Relaxed point defects in Li3Ga2N3 (P63mc)

Each is one defect in a periodic cell, named by the atoms that it adds and removes. Nearby atoms may have rearranged, and its site needn't be the most stable one. Unless it was free, the lattice is the bulk crystal's, which may come from another functional.

Ga in place of one N atom (Ga29Li42N41, charge -2), loosely relaxed in r2SCAN:
112
Lattice="6.5741 5.6933 0 8.2176 -2.8467 0 3.287 0 -16.482" pbc="T T T"
N 11.518 -2.827 -16.441
N 6.57 -0.093 -16.411
N 9.837 -0.004 -16.439
N 13.072 0.046 -16.41
N 11.506 2.844 -16.44
N 14.809 2.823 -16.438
N 8.298 2.884 -16.41
Ga 6.576 1.898 -15.965
Ga 8.217 -0.971 -15.818
Ga 11.488 -0.936 -15.816
Ga 9.88 1.896 -15.816
Ga 13.145 1.915 -15.817
Ga 16.459 1.906 -15.819
Ga 11.495 4.732 -15.816
Li 3.288 0.005 -14.262
Li 6.573 0.005 -14.33
Li 9.859 -0.004 -14.26
Li 13.156 0 -14.329
Li 8.217 2.841 -14.328
Li 11.507 2.847 -14.26
Li 14.799 2.845 -14.263
N 6.576 1.898 -13.959
N 8.223 -0.953 -13.878
N 11.5 -0.95 -13.876
N 9.871 1.888 -13.876
N 13.155 1.908 -13.877
N 16.44 1.902 -13.879
N 11.494 4.743 -13.877
Li 9.863 -1.898 -13.263
Li 11.52 0.943 -13.275
Li 14.795 0.938 -13.313
Li 4.942 0.957 -13.315
Li 8.209 0.954 -13.312
Li 9.85 3.788 -13.275
Li 13.149 3.811 -13.274
Li 11.518 -0.954 -11.969
Li 8.22 -0.939 -11.972
Li 6.579 1.899 -12.01
Li 9.857 1.888 -11.972
Li 13.161 1.901 -11.974
Li 8.21 4.735 -11.97
Li 11.5 4.757 -11.974
N 9.859 -1.899 -10.921
N 4.934 0.948 -10.924
N 8.22 0.953 -10.928
N 11.51 0.95 -10.922
N 6.578 3.791 -10.928
N 9.856 3.794 -10.926
N 13.149 3.799 -10.933
Ga 3.286 0 -10.181
Ga 6.583 0.005 -10.184
Ga 9.867 0.005 -10.181
Ga 13.156 0.004 -10.182
Ga 8.218 2.849 -10.173
Ga 14.787 2.848 -10.183
Ga 11.507 2.859 -10.187
N 3.287 0.004 -8.27
N 6.597 -0.003 -8.274
N 9.863 0.006 -8.271
N 13.153 0.001 -8.271
N 14.777 2.835 -8.273
N 8.22 2.85 -8.254
N 11.503 2.871 -8.276
Ga 9.852 -1.902 -7.627
Ga 4.94 0.943 -7.628
Ga 8.229 0.946 -7.604
Ga 11.508 0.96 -7.63
Ga 6.566 3.788 -7.602
Ga 9.861 3.807 -7.605
Ga 13.148 3.796 -7.614
Li 6.581 -0.003 -6.071
Li 8.219 2.849 -6.056
Li 14.787 2.843 -6.067
Li 11.506 2.854 -6.071
Li 3.286 0.001 -6.015
Li 9.864 0.001 -6.016
Li 4.932 2.846 -6.011
N 9.83 -1.913 -5.742
N 4.96 0.93 -5.743
N 8.219 0.953 -5.69
N 11.508 0.983 -5.744
N 6.577 3.793 -5.689
N 9.859 3.795 -5.689
N 13.148 3.796 -5.694
Li 3.289 1.898 -5.173
Li 4.929 -0.974 -5.036
Li 8.196 -0.934 -5.035
Li 6.594 1.904 -5.035
Li 9.849 1.906 -5.037
Li 13.173 1.907 -5.033
Li 8.214 4.728 -5.027
Li 9.702 -1.975 -3.759
Li 5.089 0.859 -3.765
Li 11.508 1.131 -3.765
Li 6.577 -1.897 -3.672
Li 8.231 0.948 -3.684
Li 6.569 3.787 -3.685
Li 9.861 3.803 -3.691
Ga 3.291 1.898 -2.873
N 4.959 -1.058 -2.655
N 8.103 -0.923 -2.657
N 6.694 1.86 -2.652
N 9.844 2.01 -2.653
N 13.231 1.983 -2.655
N 8.129 4.663 -2.656
Ga 3.272 -0.143 -1.907
Ga 6.525 -0.017 -1.904
Ga 9.744 0.069 -1.904
Ga 8.221 2.842 -1.908
Ga 11.538 2.807 -1.903
Ga 5.066 2.899 -1.908
Ga 14.804 2.887 -1.907

Ga in place of one N atom (Ga29Li42N41, charge +3, atomic moments summing to 0.6 μB), loosely relaxed in r2SCAN:
112
Lattice="6.5741 5.6933 0 8.2176 -2.8467 0 3.287 0 -16.482" pbc="T T T"
Ga 11.516 -0.957 -16.044
Ga 9.872 1.868 -15.971
Ga 13.143 1.874 -15.981
Ga 8.176 -1.017 -15.922
Ga 6.632 1.84 -15.925
Ga 16.427 1.873 -15.885
Ga 11.5 4.758 -15.907
Li 9.74 -0.064 -14.514
Li 13.308 -0.024 -14.527
Li 11.502 2.874 -14.54
Li 3.275 0.002 -14.409
Li 6.567 -0.025 -14.356
Li 8.254 2.807 -14.34
Li 14.764 2.786 -14.343
N 8.224 -1.005 -13.961
N 6.597 1.865 -13.957
N 9.977 1.819 -13.893
N 13.036 1.83 -13.899
N 16.428 1.906 -13.931
N 11.478 4.72 -13.896
Ga 11.515 0.635 -13.318
Li 8.203 0.876 -13.295
Li 14.825 0.888 -13.265
Li 13.206 3.836 -13.298
Li 9.784 3.862 -13.294
Li 9.755 -1.949 -13.17
Li 4.999 0.974 -13.226
Li 11.479 2.898 -12.498
Li 8.195 -0.951 -11.934
Li 4.918 -0.762 -11.907
Li 9.678 1.802 -11.878
Li 13.328 1.822 -11.878
Li 6.614 1.879 -11.942
Li 8.208 4.708 -11.925
Li 11.493 -1.037 -11.639
N 9.892 3.747 -10.984
N 13.116 3.755 -10.99
N 9.856 -1.928 -10.931
N 4.922 0.942 -10.92
N 8.195 0.912 -10.934
N 11.505 0.983 -10.946
N 6.601 3.765 -10.935
Ga 3.276 -0.066 -10.116
Ga 6.568 -0.019 -10.146
Ga 9.819 -0.021 -10.13
Ga 13.193 -0.018 -10.137
Ga 8.212 2.824 -10.135
Ga 14.803 2.835 -10.143
Ga 11.513 2.853 -10.088
N 6.573 -0.029 -8.253
N 4.931 2.828 -8.25
N 14.788 2.829 -8.251
N 3.284 -0.034 -8.236
N 9.863 -0.018 -8.246
N 8.224 2.826 -8.246
N 11.507 2.828 -8.219
Ga 9.858 -1.922 -7.594
Ga 4.931 0.921 -7.599
Ga 8.211 0.924 -7.594
Ga 11.506 0.919 -7.591
Ga 6.575 3.773 -7.595
Ga 9.855 3.767 -7.577
Ga 13.155 3.775 -7.585
Li 3.288 -0.025 -6.042
Li 6.571 -0.023 -6.042
Li 9.859 -0.023 -6.044
Li 4.933 2.82 -6.049
Li 8.215 2.819 -6.038
Li 11.505 2.822 -6.047
Li 14.795 2.822 -6.04
N 9.861 -1.922 -5.684
N 4.93 0.924 -5.688
N 8.216 0.923 -5.684
N 11.506 0.921 -5.683
N 6.574 3.771 -5.686
N 9.859 3.769 -5.672
N 13.151 3.772 -5.676
Li 4.931 -0.976 -5.066
Li 8.217 -0.973 -5.076
Li 3.285 1.873 -5.082
Li 6.572 1.872 -5.078
Li 9.863 1.869 -5.07
Li 13.149 1.871 -5.084
Li 8.218 4.716 -5.071
Li 6.573 -1.931 -3.759
Li 9.862 -1.93 -3.762
Li 4.92 0.937 -3.765
Li 8.216 0.93 -3.759
Li 11.523 0.923 -3.764
Li 6.568 3.771 -3.764
Li 9.867 3.768 -3.758
N 4.928 -0.981 -2.675
N 8.221 -0.972 -2.659
N 3.302 1.871 -2.672
N 6.577 1.877 -2.67
N 9.861 1.876 -2.674
N 13.147 1.87 -2.669
N 8.217 4.72 -2.678
Ga 3.284 -0.033 -1.981
Ga 6.56 -0.028 -1.997
Ga 9.879 -0.027 -1.999
Ga 4.938 2.823 -1.967
Ga 8.218 2.827 -1.989
Ga 11.505 2.81 -1.977
Ga 14.791 2.81 -1.986
N 3.278 -0.039 -0.029
N 6.541 -0.022 -0.044
N 9.907 -0.014 -0.048
N 4.961 2.816 -0.002
N 8.219 2.829 -0.024
N 11.491 2.794 -0.016
N 6.565 5.653 -0.032

Ga in place of one N atom (Ga29Li42N41, charge -1, atomic moments summing to 0.6 μB), loosely relaxed in r2SCAN:
112
Lattice="6.5741 5.6933 0 8.2176 -2.8467 0 3.287 0 -16.482" pbc="T T T"
N 13.092 0.032 -16.452
N 11.513 -2.832 -16.447
N 6.568 -0.071 -16.45
N 9.841 -0.007 -16.448
N 11.506 2.841 -16.447
N 14.805 2.827 -16.447
N 8.278 2.872 -16.449
Ga 6.577 1.897 -15.924
Ga 8.217 -0.965 -15.818
Ga 11.493 -0.941 -15.817
Ga 9.875 1.892 -15.817
Ga 13.148 1.909 -15.818
Ga 16.451 1.902 -15.818
Ga 11.495 4.734 -15.817
Li 3.288 0.002 -14.266
Li 6.572 -0.001 -14.319
Li 9.858 -0.005 -14.265
Li 13.151 0 -14.319
Li 8.22 2.842 -14.318
Li 11.507 2.844 -14.263
Li 14.797 2.843 -14.266
N 6.575 1.896 -13.957
N 8.219 -0.954 -13.887
N 11.502 -0.949 -13.887
N 9.866 1.89 -13.886
N 13.153 1.902 -13.887
N 16.439 1.898 -13.887
N 11.499 4.742 -13.886
Li 9.863 -1.899 -13.263
Li 11.515 0.944 -13.272
Li 14.794 0.939 -13.306
Li 4.94 0.955 -13.307
Li 8.21 0.952 -13.306
Li 9.854 3.789 -13.272
Li 13.149 3.805 -13.272
Li 11.517 -0.954 -11.968
Li 8.219 -0.941 -11.969
Li 6.578 1.898 -11.998
Li 9.858 1.888 -11.97
Li 13.16 1.898 -11.971
Li 8.212 4.735 -11.968
Li 11.501 4.753 -11.971
N 9.862 -1.898 -10.916
N 4.935 0.95 -10.919
N 11.509 0.949 -10.916
N 8.219 0.951 -10.92
N 6.577 3.793 -10.92
N 9.86 3.795 -10.916
N 13.15 3.798 -10.92
Ga 3.289 0.004 -10.179
Ga 6.58 0.006 -10.18
Ga 9.866 0.004 -10.179
Ga 13.155 0.004 -10.179
Ga 8.219 2.849 -10.176
Ga 11.508 2.854 -10.181
Ga 14.793 2.852 -10.179
N 3.29 0.007 -8.26
N 6.585 0.002 -8.261
N 9.866 0.005 -8.26
N 13.151 0.003 -8.26
N 14.788 2.846 -8.261
N 8.22 2.851 -8.254
N 11.506 2.86 -8.262
Ga 9.859 -1.899 -7.617
Ga 4.936 0.949 -7.616
Ga 8.225 0.948 -7.61
Ga 11.507 0.956 -7.618
Ga 6.571 3.795 -7.61
Ga 9.863 3.804 -7.611
Ga 13.15 3.797 -7.61
Li 6.575 0.001 -6.069
Li 11.508 2.849 -6.069
Li 8.22 2.85 -6.074
Li 14.793 2.85 -6.068
Li 3.29 -0.008 -6.026
Li 9.854 0.005 -6.028
Li 4.939 2.855 -6.025
N 9.844 -1.905 -5.71
N 4.95 0.939 -5.71
N 8.215 0.955 -5.693
N 11.508 0.972 -5.711
N 6.582 3.8 -5.692
N 9.862 3.791 -5.692
N 13.15 3.798 -5.689
Li 3.288 1.898 -5.168
Li 6.593 1.914 -5.052
Li 9.842 1.902 -5.053
Li 4.93 -0.979 -5.04
Li 8.193 -0.931 -5.042
Li 13.178 1.912 -5.041
Li 8.223 4.727 -5.046
Li 9.683 -1.987 -3.738
Li 6.576 -1.897 -3.682
Li 5.108 0.851 -3.747
Li 8.198 0.966 -3.717
Li 11.51 1.151 -3.747
Li 6.599 3.809 -3.717
Li 9.862 3.767 -3.721
N 4.955 -1.068 -2.664
N 8.094 -0.917 -2.664
Ga 3.291 1.899 -2.748
N 6.693 1.863 -2.662
N 9.841 2.006 -2.66
N 13.24 1.985 -2.662
N 8.131 4.663 -2.662
Ga 3.27 -0.204 -1.934
Ga 6.519 -0.021 -1.897
Ga 9.689 0.099 -1.937
Ga 8.221 2.842 -1.907
Ga 11.542 2.807 -1.897
Ga 5.122 2.932 -1.935
Ga 14.801 2.891 -1.897

Ga in place of one Li atom (Ga29Li41N42, charge +2), loosely relaxed in r2SCAN:
112
Lattice="6.5741 5.6933 0 8.2176 -2.8467 0 3.287 0 -16.482" pbc="T T T"
N 9.867 -0.005 -16.475
N 14.792 2.848 -16.476
N 9.857 5.687 -16.476
Ga 11.514 -0.95 -15.836
Ga 8.216 -0.942 -15.836
Ga 6.576 1.898 -15.847
Ga 9.86 1.901 -15.842
Ga 13.148 1.894 -15.843
Ga 16.432 1.891 -15.836
Ga 11.51 4.745 -15.843
Li 3.288 -0.003 -14.296
Li 6.575 0.002 -14.283
Li 9.864 0.001 -14.295
Li 13.153 -0.001 -14.283
Li 8.217 2.845 -14.281
Li 11.505 2.846 -14.296
Li 14.792 2.847 -14.295
N 8.217 -0.947 -13.919
N 11.509 -0.948 -13.919
N 6.576 1.897 -13.926
N 9.86 1.9 -13.922
N 13.148 1.894 -13.923
N 16.435 1.895 -13.918
N 11.51 4.745 -13.923
Li 9.863 -1.895 -13.31
Li 4.93 0.948 -13.308
Li 8.222 0.949 -13.305
Li 11.506 0.951 -13.31
Li 14.792 0.952 -13.306
Li 9.865 3.798 -13.307
Li 13.15 3.795 -13.311
Li 8.215 -0.948 -11.98
Li 11.508 -0.948 -11.976
Li 6.575 1.894 -11.983
Li 9.868 1.901 -11.981
Li 13.153 1.901 -11.981
Li 8.217 4.748 -11.98
Li 11.51 4.74 -11.981
N 9.866 -1.895 -10.883
N 8.214 0.948 -10.891
N 11.506 0.949 -10.883
N 4.932 0.952 -10.884
N 6.576 3.803 -10.89
N 9.87 3.795 -10.89
N 13.151 3.796 -10.885
Ga 3.293 -0.001 -10.181
Ga 6.573 0.002 -10.171
Ga 9.858 0.01 -10.18
Ga 13.157 0.01 -10.18
Ga 11.514 2.85 -10.172
Ga 8.223 2.853 -10.18
Ga 14.796 2.859 -10.172
N 3.293 -0.005 -8.224
N 6.545 0.007 -8.219
N 9.853 0.01 -8.224
N 11.525 2.822 -8.219
N 4.945 2.861 -8.223
N 8.224 2.852 -8.246
N 14.812 2.88 -8.219
Ga 9.877 -1.888 -7.672
Ga 11.506 0.936 -7.673
Ga 4.922 0.959 -7.673
Ga 8.169 0.971 -7.622
Ga 9.874 3.745 -7.623
Ga 6.621 3.832 -7.622
Ga 13.149 3.799 -7.588
Li 3.294 -0.108 -6.159
Li 9.764 0.053 -6.16
Li 5.025 2.912 -6.161
Li 8.221 2.849 -6.062
Li 6.535 0.014 -6.041
Li 11.521 2.808 -6.041
Li 14.822 2.88 -6.041
N 8.177 0.958 -5.679
N 6.604 3.831 -5.68
N 9.881 3.758 -5.681
N 13.15 3.799 -5.656
N 9.933 -1.857 -5.643
N 11.506 0.874 -5.644
N 4.864 0.99 -5.643
Li 4.916 -0.99 -5.002
Li 8.193 -0.913 -5.002
Ga 3.29 1.9 -4.979
Li 6.581 1.943 -5.014
Li 9.825 1.882 -5.011
Li 13.194 1.905 -4.998
Li 8.254 4.719 -5.011
Li 6.576 -1.895 -3.693
Li 8.187 0.967 -3.709
Li 6.606 3.815 -3.709
Li 9.865 3.763 -3.71
Li 9.714 -1.979 -3.638
Li 5.082 0.864 -3.64
Li 11.508 1.119 -3.637
N 3.29 1.898 -2.847
N 4.941 -0.95 -2.687
N 8.215 -0.954 -2.686
N 6.582 1.894 -2.693
N 9.863 1.906 -2.694
N 13.148 1.905 -2.689
N 8.213 4.742 -2.694
Ga 3.286 -0.034 -1.94
Ga 6.596 -0.014 -1.887
Ga 9.836 0.015 -1.941
Ga 8.219 2.844 -1.915
Ga 14.774 2.83 -1.888
Ga 4.958 2.857 -1.94
Ga 11.504 2.865 -1.888
N 3.288 0.007 -0.033
N 9.87 -0.008 -0.034
N 4.922 2.838 -0.033
N 8.217 2.843 -0.009

Ga in place of one Li atom (Ga29Li41N42, charge +1, atomic moments summing to 0.7 μB), relaxed in r2SCAN:
112
Lattice="6.5741 5.6933 0 8.2176 -2.8467 0 3.287 0 -16.482" pbc="T T T"
N 3.287 -0.001 -16.468
N 9.868 -0.001 -16.467
N 14.795 2.85 -16.469
Ga 6.578 1.901 -15.853
Ga 8.218 -0.941 -15.837
Ga 11.515 -0.945 -15.837
Ga 9.864 1.905 -15.843
Ga 13.148 1.898 -15.844
Ga 16.437 1.896 -15.837
Ga 11.512 4.747 -15.843
Li 3.289 -0.001 -14.296
Li 6.576 0.005 -14.285
Li 9.866 0.003 -14.295
Li 13.154 0.002 -14.285
Li 8.219 2.847 -14.283
Li 11.507 2.849 -14.296
Li 14.793 2.85 -14.295
N 8.219 -0.945 -13.916
N 11.51 -0.947 -13.915
N 6.577 1.899 -13.927
N 9.863 1.902 -13.919
N 13.149 1.898 -13.92
N 16.437 1.898 -13.915
N 11.509 4.747 -13.92
Li 9.864 -1.894 -13.304
Li 4.931 0.951 -13.304
Li 8.223 0.951 -13.301
Li 11.507 0.952 -13.305
Li 14.794 0.953 -13.301
Li 9.865 3.8 -13.301
Li 13.151 3.797 -13.304
Li 8.216 -0.946 -11.98
Li 11.508 -0.947 -11.975
Li 6.576 1.894 -11.984
Li 9.87 1.9 -11.981
Li 13.154 1.901 -11.982
Li 8.218 4.748 -11.979
Li 11.51 4.742 -11.982
N 9.864 -1.896 -10.894
N 8.216 0.947 -10.905
N 11.506 0.948 -10.895
N 4.931 0.952 -10.896
N 6.577 3.8 -10.906
N 9.869 3.794 -10.904
N 13.15 3.796 -10.904
Ga 3.291 -0.003 -10.184
Ga 6.574 0.001 -10.179
Ga 9.858 0.01 -10.184
Ga 13.159 0.01 -10.185
Ga 11.515 2.85 -10.179
Ga 8.221 2.852 -10.188
Ga 14.792 2.856 -10.178
N 8.221 2.848 -8.254
N 3.289 -0.009 -8.232
N 6.548 0 -8.229
N 9.851 0.01 -8.231
N 11.52 2.827 -8.23
N 4.944 2.856 -8.232
N 14.806 2.872 -8.229
Ga 9.872 -1.892 -7.672
Ga 11.507 0.937 -7.675
Ga 4.921 0.956 -7.673
Ga 8.169 0.967 -7.624
Ga 9.871 3.746 -7.625
Ga 6.616 3.827 -7.625
Ga 13.148 3.794 -7.592
Li 3.292 -0.104 -6.158
Li 9.768 0.048 -6.159
Li 5.019 2.905 -6.16
Li 8.22 2.847 -6.062
Li 6.535 0.011 -6.043
Li 11.518 2.808 -6.043
Li 14.82 2.877 -6.043
N 9.927 -1.86 -5.651
N 11.506 0.875 -5.652
N 4.864 0.987 -5.65
N 8.178 0.956 -5.68
N 6.601 3.828 -5.681
N 9.878 3.758 -5.681
N 13.149 3.797 -5.657
Li 4.914 -0.988 -4.999
Li 8.195 -0.913 -4.999
Ga 3.287 1.898 -4.955
Li 6.58 1.941 -5.01
Li 9.825 1.88 -5.007
Li 13.192 1.9 -4.997
Li 8.252 4.72 -5.008
Li 6.575 -1.899 -3.69
Li 8.191 0.963 -3.7
Li 6.6 3.81 -3.701
Li 9.863 3.767 -3.701
Li 9.715 -1.978 -3.632
Li 5.077 0.863 -3.634
Li 11.508 1.115 -3.633
N 3.291 1.9 -2.81
N 4.946 -0.956 -2.685
N 8.21 -0.954 -2.682
N 6.589 1.891 -2.688
N 9.864 1.918 -2.689
N 13.153 1.906 -2.685
N 8.203 4.743 -2.689
Ga 3.286 -0.027 -1.941
Ga 6.595 -0.016 -1.889
Ga 9.843 0.016 -1.942
Ga 8.218 2.846 -1.919
Ga 14.772 2.832 -1.89
Ga 4.955 2.851 -1.939
Ga 11.508 2.864 -1.892
N 3.289 0.003 -0.019
N 9.866 0 -0.02
N 4.932 2.846 -0.018
N 8.22 2.849 -0.004
